Relaxed crystal structures

AuAt (F-43m), relaxed in r2SCAN+rVV10:
{"group": "F-43m", "cell": {"a": 6.592}, "sites": [["Au", "4a", 0, 0, 0], ["At", "4c", 0.25, 0.25, 0.25]]}

AuBr (F-43m), relaxed in r2SCAN+rVV10:
{"group": "F-43m", "cell": {"a": 6.135}, "sites": [["Au", "4a", 0, 0, 0], ["Br", "4c", 0.25, 0.25, 0.25]]}

AuCl (F-43m), relaxed in r2SCAN+rVV10:
{"group": "F-43m", "cell": {"a": 5.905}, "sites": [["Au", "4a", 0, 0, 0], ["Cl", "4c", 0.25, 0.25, 0.25]]}
